Relaxed structures from a DFT study of interstitial H at the intrinsic stacking fault on (111) in SiC (F-43m)

They can include metastable forms, forms that only their symmetry keeps from distorting, and reference structures, such as a clean host or a free molecule. Many lattices were held, and may come from another functional. Learned potentials proposed many of the starting structures, and made any amorphous part.

A periodic cell with the fault and a point defect at one site (132 C, 1 H and 132 Si atoms, charge +1), relaxed in r2SCAN:
265
Lattice="9.2362 -5.3325 0 0 10.6651 0 0 0 27.6685" pbc="T T T"
C 7.692 -2.669 1.88
C 3.075 -0.002 1.881
C 6.153 -0.003 1.881
C 9.232 -0.004 1.88
C 1.536 2.664 1.881
C 4.615 2.664 1.881
C 7.692 2.663 1.88
C 3.075 5.33 1.881
C 6.152 5.33 1.88
C 9.232 5.33 1.88
C 1.535 7.996 1.88
C 4.612 7.997 1.879
Si 9.232 -3.557 2.496
Si 4.614 -0.891 2.501
Si 7.692 -0.892 2.5
Si 3.075 1.775 2.499
Si 6.153 1.774 2.501
Si 9.232 1.773 2.497
Si 1.535 4.442 2.502
Si 4.613 4.441 2.501
Si 7.692 4.44 2.496
Si 3.074 7.107 2.501
Si 6.151 7.109 2.496
Si 1.536 9.773 2.497
C 9.23 -3.557 4.392
C 4.613 -0.892 4.395
C 7.691 -0.893 4.393
C 3.075 1.776 4.394
C 6.152 1.774 4.395
C 9.23 1.77 4.391
C 1.534 4.441 4.395
C 4.612 4.441 4.394
C 7.69 4.441 4.391
C 3.072 7.107 4.394
C 6.146 7.11 4.389
C 1.534 9.772 4.392
Si 6.152 -1.779 5.016
Si 9.231 -1.778 5.014
Si 1.537 0.887 4.999
Si 4.613 0.885 5.016
Si 7.69 0.883 5.014
Si 9.23 3.543 4.993
Si 3.073 3.553 5.017
Si 6.149 3.55 5.013
Si 1.535 6.218 5.017
Si 4.61 6.218 5.014
Si 7.682 6.224 4.99
Si 3.075 8.883 5.014
C 6.153 -1.781 6.909
C 9.23 -1.778 6.908
C 1.522 0.88 6.906
C 4.609 0.885 6.911
C 7.69 0.883 6.907
C 9.225 3.536 6.898
C 3.071 3.55 6.91
C 6.15 3.551 6.907
C 1.533 6.222 6.911
C 4.609 6.218 6.907
C 7.667 6.229 6.894
C 3.075 8.882 6.908
Si 9.177 5.31 7.377
Si 7.693 -2.656 7.536
Si 3.082 -0.014 7.531
Si 6.152 -0.004 7.535
Si 9.231 0 7.536
Si 1.529 2.674 7.533
Si 4.61 2.662 7.535
Si 7.681 2.652 7.527
Si 3.073 5.33 7.535
Si 6.137 5.325 7.528
Si 1.543 7.994 7.537
Si 4.616 7.994 7.536
H 0.89 0.376 8.816
C 4.621 -2.668 9.424
C 7.692 -2.659 9.426
C 3.075 -0.008 9.431
C 6.159 0.004 9.422
C 1.537 2.666 9.427
C 4.619 2.665 9.423
C 7.707 2.667 9.414
C 0.002 5.332 9.424
C 3.086 5.331 9.422
C 6.174 5.335 9.415
C 1.542 7.991 9.429
C 0.047 0.033 9.456
Si 7.681 4.422 10.042
Si 6.158 -3.552 10.059
Si 9.223 -3.485 10.106
Si 4.629 -0.892 10.059
Si 7.697 -0.878 10.058
Si 3.083 1.779 10.064
Si 6.157 1.778 10.055
Si 4.623 4.441 10.055
Si 1.546 4.45 10.058
Si 0.003 7.102 10.06
Si 3.09 7.101 10.059
Si 1.6 9.717 10.128
C 6.162 -3.554 11.939
C 4.625 -0.888 11.94
C 7.702 -0.886 11.939
C 3.084 1.778 11.941
C 6.165 1.781 11.935
C 1.546 4.446 11.939
C 4.627 4.446 11.935
C 7.72 4.454 11.916
C 0.005 7.11 11.939
C 3.085 7.11 11.94
C 1.552 -0.894 11.971
C 0.004 1.788 11.96
Si 7.699 -4.437 12.581
Si 3.098 -1.784 12.594
Si 6.165 -1.776 12.579
Si 1.55 0.895 12.588
Si 4.625 0.89 12.578
Si 7.701 0.89 12.578
Si 0.006 3.569 12.589
Si 3.086 3.558 12.577
Si 6.166 3.558 12.568
Si 1.546 6.222 12.579
Si 4.624 6.221 12.578
Si 0.006 8.881 12.585
C 7.702 -4.444 14.462
C 3.087 -1.778 14.471
C 6.164 -1.777 14.463
C 1.545 0.891 14.467
C 4.624 0.89 14.462
C 7.702 0.89 14.462
C 0.006 3.559 14.468
C 3.085 3.557 14.461
C 6.167 3.559 14.454
C 1.545 6.223 14.463
C 4.623 6.222 14.462
C 0.004 8.888 14.464
Si 6.162 -3.554 15.1
Si 1.545 -0.888 15.102
Si 4.626 -0.887 15.103
Si 7.701 -0.887 15.102
Si 0.005 1.78 15.101
Si 3.086 1.78 15.1
Si 6.164 1.78 15.097
Si 1.546 4.446 15.101
Si 4.625 4.445 15.096
Si 7.702 4.445 15.101
Si 0.005 7.11 15.101
Si 3.085 7.109 15.103
C 6.162 -3.554 16.985
C 1.544 -0.888 16.986
C 4.624 -0.887 16.987
C 7.701 -0.888 16.986
C 0.004 1.778 16.986
C 3.084 1.778 16.985
C 6.163 1.78 16.983
C 1.545 4.444 16.986
C 4.624 4.444 16.983
C 7.702 4.444 16.986
C 0.005 7.11 16.986
C 3.084 7.11 16.987
Si 7.701 -4.443 17.616
Si 3.084 -1.777 17.616
Si 6.162 -1.777 17.616
Si 1.544 0.889 17.615
Si 4.623 0.89 17.615
Si 7.701 0.89 17.615
Si 0.005 3.556 17.616
Si 3.084 3.556 17.615
Si 6.162 3.556 17.615
Si 1.544 6.221 17.616
Si 4.623 6.221 17.615
Si 0.005 8.888 17.616
C 7.7 -4.444 19.497
C 3.082 -1.778 19.497
C 6.16 -1.778 19.497
C 1.542 0.888 19.496
C 4.621 0.889 19.496
C 7.699 0.889 19.496
C 0.003 3.555 19.496
C 3.082 3.555 19.496
C 6.161 3.555 19.496
C 1.542 6.221 19.497
C 4.621 6.22 19.496
C 0.003 8.887 19.496
Si 4.621 -2.667 20.126
Si 7.7 -2.667 20.126
Si 0.003 -0.001 20.126
Si 3.082 0 20.125
Si 6.16 -0.001 20.126
Si 1.542 2.666 20.125
Si 4.621 2.666 20.126
Si 7.699 2.666 20.126
Si 0.002 5.332 20.126
Si 3.081 5.332 20.126
Si 6.16 5.332 20.126
Si 1.542 7.998 20.126
C 4.619 -2.668 22.01
C 7.698 -2.668 22.01
C 0.001 -0.001 22.01
C 3.08 -0.001 22.01
C 6.159 -0.002 22.01
C 1.541 2.665 22.01
C 4.619 2.665 22.01
C 7.698 2.665 22.01
C 0.001 5.331 22.01
C 3.08 5.331 22.01
C 6.159 5.331 22.01
C 1.54 7.998 22.01
Si 1.54 -0.89 22.636
Si 4.619 -0.89 22.636
Si 7.698 -0.89 22.636
Si 0.001 1.776 22.636
Si 3.08 1.776 22.636
Si 6.158 1.776 22.636
Si 1.54 4.442 22.636
Si 4.619 4.442 22.636
Si 7.698 4.442 22.636
Si 0.001 7.109 22.636
Si 3.079 7.109 22.636
Si 6.158 7.108 22.636
C 4.617 -0.891 24.523
C 7.696 -0.891 24.523
C -0.001 1.775 24.523
C 3.078 1.775 24.523
C 6.157 1.775 24.523
C 1.539 4.441 24.523
C 4.617 4.441 24.523
C 7.696 4.441 24.523
C -0.001 7.108 24.523
C 3.078 7.108 24.523
C 6.157 7.108 24.523
C 1.538 9.774 24.523
Si 6.157 -1.78 25.147
Si 1.539 0.887 25.147
Si 4.617 0.886 25.147
Si 7.696 0.886 25.147
Si -0.001 3.553 25.147
Si 3.078 3.553 25.147
Si 6.157 3.553 25.147
Si 9.235 3.553 25.147
Si 1.538 6.219 25.147
Si 4.617 6.219 25.147
Si 7.696 6.219 25.147
Si 3.078 8.886 25.146
C 6.155 -1.78 27.036
C 9.234 -1.78 27.036
C 1.537 0.886 27.036
C 4.616 0.886 27.036
C 7.694 0.886 27.036
C 3.077 3.553 27.036
C 6.155 3.552 27.036
C 9.234 3.552 27.036
C 1.537 6.219 27.036
C 4.615 6.219 27.036
C 7.694 6.219 27.036
C 3.076 8.885 27.036
Si 7.694 -2.669 27.657
Si 3.076 -0.002 27.657
Si 6.155 -0.003 27.658
Si 9.234 -0.003 27.657
Si 1.537 2.664 27.657
Si 4.615 2.663 27.658
Si 7.694 2.663 27.657
Si 3.076 5.33 27.658
Si 6.154 5.33 27.657
Si 9.233 5.33 27.656
Si 1.537 7.996 27.657
Si 4.615 7.997 27.657

A periodic cell with the fault and a point defect at one site (132 C, 1 H and 132 Si atoms, charge +1), relaxed in r2SCAN:
265
Lattice="9.2362 -5.3325 0 0 10.6651 0 0 0 27.6685" pbc="T T T"
C 4.617 -2.666 1.876
C 7.695 -2.666 1.876
C 3.077 0 1.877
C 6.156 0 1.877
C 9.235 0 1.876
C 1.538 2.666 1.876
C 4.616 2.666 1.877
C 7.695 2.666 1.877
C 3.077 5.333 1.877
C 6.156 5.333 1.876
C 9.234 5.332 1.877
C 1.538 7.999 1.876
Si 6.156 -3.555 2.498
Si 9.235 -3.555 2.498
Si 1.537 -0.889 2.499
Si 4.616 -0.888 2.499
Si 7.695 -0.889 2.498
Si 3.077 1.777 2.499
Si 6.155 1.778 2.499
Si 9.234 1.778 2.498
Si 1.538 4.444 2.498
Si 4.616 4.444 2.499
Si 7.694 4.443 2.499
Si 3.077 7.111 2.499
C 6.156 -3.554 4.389
C 9.234 -3.555 4.389
C 4.616 -0.888 4.391
C 7.695 -0.888 4.389
C 3.077 1.778 4.391
C 6.155 1.778 4.391
C 9.234 1.778 4.389
C 1.538 4.444 4.389
C 4.616 4.445 4.391
C 7.693 4.443 4.391
C 3.077 7.112 4.391
C 1.537 9.777 4.39
Si 7.695 -4.443 5.009
Si 3.076 -1.775 5.012
Si 6.155 -1.777 5.01
Si 9.234 -1.777 5.008
Si 1.537 0.889 5.01
Si 4.616 0.89 5.012
Si 7.695 0.889 5.01
Si 3.077 3.556 5.01
Si 6.154 3.555 5.012
Si 9.233 3.555 5.01
Si 1.537 6.222 5.009
Si 4.616 6.223 5.01
C 7.695 -4.443 6.901
C 3.076 -1.774 6.908
C 6.155 -1.776 6.902
C 9.232 -1.776 6.901
C 1.536 0.89 6.905
C 4.615 0.89 6.908
C 7.694 0.889 6.902
C 3.076 3.556 6.905
C 6.152 3.555 6.908
C 9.233 3.554 6.902
C 1.537 6.221 6.901
C 4.616 6.224 6.902
Si 4.616 -2.664 7.524
Si 7.693 -2.665 7.52
Si 3.076 0.004 7.526
Si 6.157 0 7.525
Si 9.233 0.001 7.52
Si 1.533 2.669 7.516
Si 4.612 2.666 7.526
Si 7.693 2.666 7.524
Si 3.077 5.336 7.52
Si 6.156 5.335 7.52
Si 9.232 5.331 7.52
Si 1.536 7.997 7.52
C 4.614 -2.662 9.417
C 7.692 -2.665 9.413
C 3.072 0.01 9.434
C 6.156 0 9.418
C 9.233 0.002 9.413
C 1.523 2.675 9.416
C 4.605 2.665 9.435
C 7.69 2.666 9.417
C 3.078 5.336 9.414
C 6.159 5.336 9.412
C 9.232 5.33 9.413
C 1.536 7.995 9.412
Si 6.155 -3.551 10.036
Si 9.223 -3.559 10.028
Si 4.62 -0.887 10.042
Si 7.697 -0.889 10.039
Si 3.047 1.795 10.011
Si 6.156 1.773 10.042
Si 9.231 1.776 10.036
Si 7.693 4.442 10.037
Si 1.535 4.456 10.029
Si 4.622 4.455 10.026
Si 3.078 7.113 10.037
Si 1.531 9.766 10.025
C 9.232 -3.565 11.921
C 6.164 -3.549 11.925
C 4.624 -0.893 11.932
C 7.707 -0.896 11.929
C 3.107 1.767 11.944
C 6.165 1.774 11.932
C 9.234 1.768 11.925
C 7.7 4.439 11.928
C 1.546 4.45 11.921
C 4.656 4.471 11.916
C 3.083 7.109 11.928
C 1.535 9.729 11.915
Si 6.169 -1.78 12.567
Si 1.42 0.769 12.564
Si 4.666 0.861 12.586
Si 7.705 0.879 12.567
Si 9.222 3.529 12.567
Si 0.007 3.551 12.569
Si 6.172 3.55 12.57
Si 3.124 3.709 12.562
Si 1.538 6.234 12.566
Si 4.632 6.246 12.567
Si 7.683 6.215 12.566
Si 3.09 8.876 12.57
H 2.585 2.048 12.884
C 1.538 0.877 14.442
C 3.087 3.56 14.441
C 6.162 -1.78 14.454
C 4.622 0.885 14.461
C 7.7 0.884 14.454
C 0.007 3.55 14.453
C 6.162 3.552 14.455
C 1.542 6.22 14.452
C 4.623 6.221 14.453
C 7.698 6.218 14.452
C 0.002 8.882 14.453
C 3.083 8.884 14.455
Si 6.161 -3.555 15.094
Si 9.232 -3.557 15.093
Si 4.623 -0.897 15.096
Si 7.7 -0.892 15.093
Si 3.088 1.771 15.106
Si 6.166 1.776 15.097
Si 1.539 4.446 15.093
Si 4.632 4.447 15.096
Si 7.701 4.441 15.093
Si 0.002 7.105 15.094
Si 3.082 7.106 15.093
Si 1.543 9.76 15.097
C 4.621 -0.893 16.979
C 7.701 -0.893 16.977
C 0.004 1.773 16.975
C 3.079 1.775 16.977
C 6.161 1.774 16.979
C 1.544 4.44 16.975
C 4.622 4.44 16.977
C 7.7 4.44 16.977
C 0.003 7.106 16.978
C 3.082 7.107 16.977
C 6.161 7.107 16.978
C 1.543 9.773 16.977
Si 6.162 -1.781 17.611
Si 1.539 0.884 17.612
Si 4.624 0.884 17.612
Si 7.701 0.884 17.611
Si 0.003 3.552 17.61
Si 3.082 3.555 17.612
Si 6.162 3.551 17.611
Si 1.543 6.219 17.611
Si 4.621 6.219 17.611
Si 7.699 6.217 17.611
Si 0.002 8.883 17.611
Si 3.082 8.883 17.612
C 6.16 -1.78 19.49
C 1.541 0.886 19.489
C 4.619 0.886 19.489
C 7.699 0.885 19.49
C 0.003 3.552 19.489
C 3.081 3.552 19.489
C 6.16 3.552 19.49
C 1.541 6.218 19.489
C 4.62 6.218 19.49
C 7.699 6.219 19.489
C 0.002 8.885 19.49
C 3.08 8.884 19.49
Si 7.699 -2.669 20.122
Si 3.08 -0.003 20.122
Si 6.16 -0.003 20.122
Si 1.541 2.664 20.122
Si 4.62 2.664 20.122
Si 7.699 2.663 20.122
Si 0.002 5.33 20.122
Si 3.081 5.33 20.122
Si 6.159 5.33 20.122
Si 1.541 7.996 20.122
Si 4.62 7.996 20.122
Si 0.001 10.662 20.122
C 7.698 -2.669 22.004
C 3.079 -0.002 22.004
C 6.158 -0.002 22.004
C 1.54 2.664 22.003
C 4.619 2.664 22.004
C 7.698 2.664 22.004
C 0.001 5.33 22.004
C 3.079 5.33 22.004
C 6.158 5.33 22.004
C 1.54 7.996 22.004
C 4.619 7.996 22.004
C 0.001 10.663 22.004
Si 4.618 -0.891 22.633
Si 7.697 -0.891 22.633
Si 0.001 1.775 22.633
Si 3.079 1.775 22.633
Si 6.158 1.775 22.633
Si 1.54 4.441 22.633
Si 4.619 4.441 22.633
Si 7.697 4.441 22.633
Si 0.001 7.107 22.633
Si 3.079 7.107 22.633
Si 6.158 7.108 22.633
Si 1.54 9.774 22.633
C 4.618 -0.89 24.517
C 7.696 -0.89 24.517
C 0 1.776 24.517
C 3.078 1.776 24.517
C 6.157 1.776 24.517
C 1.539 4.442 24.517
C 4.618 4.442 24.517
C 7.697 4.442 24.517
C 0 7.108 24.517
C 3.078 7.108 24.517
C 6.157 7.108 24.517
C 1.539 9.774 24.517
Si 6.157 -1.779 25.145
Si 1.539 0.887 25.145
Si 4.618 0.887 25.145
Si 7.696 0.887 25.145
Si -0.001 3.553 25.145
Si 3.078 3.554 25.145
Si 6.157 3.554 25.145
Si 1.539 6.22 25.145
Si 4.618 6.22 25.145
Si 7.696 6.22 25.144
Si 0 8.886 25.144
Si 3.078 8.886 25.145
C 6.156 -1.778 27.031
C 9.235 -1.779 27.031
C 1.538 0.888 27.031
C 4.617 0.888 27.031
C 7.696 0.888 27.031
C 3.077 3.554 27.031
C 6.156 3.554 27.031
C 9.235 3.554 27.031
C 1.538 6.22 27.031
C 4.617 6.22 27.031
C 7.696 6.22 27.031
C 3.078 8.887 27.031
Si 7.696 -2.667 27.656
Si 3.077 -0.001 27.657
Si 6.156 -0.001 27.656
Si 9.235 -0.001 27.656
Si 1.538 2.665 27.656
Si 4.617 2.666 27.656
Si 7.695 2.665 27.656
Si 3.078 5.332 27.657
Si 6.156 5.332 27.656
Si 9.235 5.332 27.656
Si 1.538 7.998 27.656
Si 4.617 7.998 27.656

A periodic cell with the fault and a point defect at one site (132 C, 1 H and 132 Si atoms, charge +1), relaxed in r2SCAN:
265
Lattice="9.2362 -5.3325 0 0 10.6651 0 0 0 27.6685" pbc="T T T"
C 7.692 -2.669 1.876
C 3.074 -0.003 1.876
C 6.152 -0.003 1.876
C 9.231 -0.003 1.876
C 1.534 2.663 1.876
C 4.613 2.663 1.876
C 7.692 2.663 1.876
C 3.074 5.329 1.875
C 6.153 5.33 1.876
C 9.231 5.329 1.876
C 1.534 7.995 1.876
C 4.613 7.996 1.876
Si 9.231 -3.558 2.497
Si 4.613 -0.892 2.497
Si 7.691 -0.892 2.497
Si 3.074 1.774 2.496
Si 6.153 1.774 2.497
Si 9.231 1.774 2.498
Si 1.534 4.441 2.497
Si 4.613 4.441 2.497
Si 7.692 4.441 2.498
Si 3.074 7.106 2.497
Si 6.152 7.107 2.498
Si 1.534 9.773 2.497
C 9.229 -3.559 4.389
C 4.612 -0.894 4.388
C 7.69 -0.892 4.389
C 3.073 1.773 4.388
C 6.152 1.774 4.389
C 9.23 1.773 4.389
C 1.533 4.44 4.388
C 4.613 4.44 4.389
C 7.691 4.44 4.39
C 3.073 7.104 4.388
C 6.151 7.106 4.389
C 1.533 9.771 4.388
Si 6.151 -1.782 5.009
Si 9.228 -1.781 5.006
Si 1.532 0.884 5.005
Si 4.613 0.884 5.005
Si 7.691 0.885 5.01
Si 3.072 3.552 5.005
Si 6.152 3.551 5.008
Si 9.23 3.55 5.01
Si 1.533 6.217 5.009
Si 4.612 6.217 5.01
Si 7.69 6.217 5.01
Si 3.072 8.88 5.005
C 6.15 -1.783 6.902
C 9.225 -1.78 6.9
C 1.531 0.883 6.9
C 4.612 0.882 6.901
C 7.69 0.884 6.904
C 9.229 3.549 6.903
C 3.07 3.551 6.901
C 6.152 3.551 6.903
C 1.532 6.216 6.902
C 4.611 6.216 6.904
C 7.689 6.216 6.904
C 3.071 8.876 6.898
Si 7.687 -2.671 7.523
Si 3.072 -0.016 7.5
Si 6.152 -0.007 7.523
Si 9.229 -0.004 7.525
Si 1.524 2.665 7.502
Si 4.613 2.663 7.508
Si 7.69 2.66 7.525
Si 3.071 5.33 7.522
Si 6.15 5.328 7.525
Si 9.226 5.326 7.522
Si 1.53 7.992 7.523
Si 4.612 7.993 7.524
C 7.686 -2.671 9.415
C 3.068 -0.031 9.403
C 6.152 -0.007 9.416
C 9.231 -0.007 9.419
C 1.515 2.665 9.407
C 4.599 2.654 9.415
C 7.686 2.66 9.419
C 3.07 5.33 9.416
C 6.148 5.325 9.419
C 9.226 5.326 9.416
C 1.53 7.991 9.416
C 4.611 7.994 9.418
Si 3.027 1.737 9.891
Si 9.214 -3.563 10.035
Si 4.622 -0.899 10.043
Si 7.693 -0.895 10.044
Si 6.157 1.763 10.041
Si 9.229 1.772 10.043
Si 1.535 4.448 10.043
Si 7.687 4.437 10.044
Si 4.606 4.452 10.039
Si 3.072 7.109 10.044
Si 6.15 7.105 10.043
Si 1.521 9.761 10.035
H 3.867 2.354 11.336
C 6.161 -3.557 11.93
C 1.549 -0.878 11.923
C 4.62 -0.898 11.933
C 7.695 -0.887 11.932
C 0.005 1.785 11.922
C 6.153 1.774 11.936
C 1.531 4.45 11.935
C 4.608 4.442 11.939
C 7.693 4.443 11.931
C 0 7.117 11.93
C 3.077 7.111 11.932
C 3.128 1.8 11.957
Si 6.164 -1.785 12.571
Si 9.229 -1.77 12.572
Si 4.67 0.838 12.62
Si 1.511 0.883 12.554
Si 7.703 0.891 12.571
Si 3.055 3.636 12.638
Si 6.159 3.557 12.578
Si 9.234 3.56 12.568
Si 1.535 6.234 12.572
Si 4.621 6.23 12.571
Si 7.696 6.219 12.568
Si 3.081 8.884 12.571
C 1.556 0.901 14.433
C 7.703 -4.44 14.454
C 3.083 -1.776 14.456
C 6.161 -1.775 14.457
C 4.627 0.885 14.478
C 7.701 0.893 14.457
C 0.002 3.561 14.457
C 3.079 3.568 14.487
C 6.159 3.558 14.462
C 1.541 6.226 14.458
C 4.622 6.225 14.458
C 0.005 8.894 14.453
Si 6.163 -3.552 15.095
Si 1.546 -0.886 15.088
Si 4.622 -0.897 15.107
Si 7.698 -0.884 15.096
Si 0.004 1.785 15.089
Si 3.086 1.781 15.102
Si 6.169 1.783 15.105
Si 7.702 4.449 15.095
Si 1.531 4.455 15.11
Si 4.629 4.455 15.108
Si 0.003 7.116 15.095
Si 3.081 7.112 15.097
C 6.162 -3.552 16.98
C 1.543 -0.881 16.974
C 4.621 -0.888 16.986
C 7.699 -0.885 16.981
C 0.006 1.78 16.974
C 3.082 1.781 16.981
C 6.162 1.782 16.985
C 1.539 4.449 16.988
C 4.622 4.449 16.987
C 7.7 4.448 16.979
C 0.003 7.115 16.98
C 3.081 7.114 16.981
Si 7.701 -4.441 17.61
Si 3.08 -1.774 17.613
Si 6.162 -1.776 17.615
Si 1.542 0.892 17.612
Si 4.622 0.891 17.615
Si 7.701 0.892 17.614
Si 0.001 3.558 17.614
Si 3.081 3.56 17.615
Si 6.162 3.559 17.616
Si 1.541 6.227 17.615
Si 4.621 6.227 17.615
Si 0.003 8.893 17.61
C 7.699 -4.441 19.49
C 3.079 -1.775 19.492
C 6.159 -1.775 19.493
C 1.541 0.891 19.491
C 4.619 0.891 19.493
C 7.699 0.891 19.493
C 0 3.556 19.493
C 3.08 3.557 19.493
C 6.16 3.558 19.494
C 1.54 6.224 19.493
C 4.619 6.224 19.493
C 0.002 8.891 19.49
Si 4.619 -2.664 20.124
Si 7.697 -2.665 20.124
Si 0.001 0.002 20.123
Si 3.079 0.002 20.124
Si 6.159 0.002 20.124
Si 1.54 2.668 20.124
Si 4.62 2.669 20.124
Si 7.699 2.669 20.123
Si 0.001 5.334 20.124
Si 3.08 5.335 20.124
Si 6.159 5.335 20.123
Si 1.54 8.001 20.124
C 4.617 -2.665 22.006
C 7.696 -2.666 22.006
C 0 0.001 22.005
C 3.078 0.001 22.006
C 6.157 0.001 22.006
C 1.539 2.667 22.006
C 4.618 2.667 22.006
C 7.697 2.667 22.005
C 0 5.333 22.006
C 3.078 5.334 22.006
C 6.157 5.334 22.005
C 1.539 8 22.006
Si 6.157 -3.554 22.634
Si 1.539 -0.888 22.634
Si 4.617 -0.888 22.634
Si 7.696 -0.888 22.634
Si -0.001 1.778 22.634
Si 3.078 1.778 22.634
Si 6.157 1.778 22.634
Si 1.539 4.444 22.634
Si 4.618 4.445 22.634
Si 7.696 4.445 22.634
Si -0.001 7.111 22.634
Si 3.078 7.111 22.634
C 9.234 -3.556 24.518
C 4.616 -0.889 24.518
C 7.695 -0.889 24.518
C 3.077 1.777 24.518
C 6.155 1.777 24.518
C 9.234 1.777 24.518
C 1.537 4.443 24.518
C 4.616 4.443 24.518
C 7.695 4.443 24.518
C 3.076 7.11 24.518
C 6.155 7.11 24.518
C 1.537 9.776 24.518
Si 6.155 -1.778 25.145
Si 9.234 -1.778 25.145
Si 1.537 0.888 25.144
Si 4.616 0.888 25.144
Si 7.694 0.888 25.145
Si 3.076 3.554 25.144
Si 6.155 3.554 25.145
Si 9.234 3.554 25.145
Si 1.537 6.221 25.145
Si 4.616 6.221 25.145
Si 7.695 6.221 25.145
Si 3.076 8.887 25.145
C 6.154 -1.779 27.032
C 9.232 -1.779 27.032
C 1.536 0.887 27.031
C 4.614 0.887 27.031
C 7.693 0.887 27.032
C 3.075 3.553 27.031
C 6.154 3.553 27.032
C 9.232 3.553 27.032
C 1.536 6.219 27.032
C 4.614 6.219 27.032
C 7.693 6.219 27.032
C 3.075 8.886 27.032
Si 7.693 -2.668 27.655
Si 3.075 -0.002 27.655
Si 6.153 -0.002 27.655
Si 9.232 -0.002 27.655
Si 1.535 2.664 27.655
Si 4.614 2.664 27.655
Si 7.693 2.664 27.655
Si 3.075 5.33 27.655
Si 6.154 5.331 27.656
Si 9.232 5.331 27.655
Si 1.535 7.997 27.655
Si 4.614 7.997 27.655
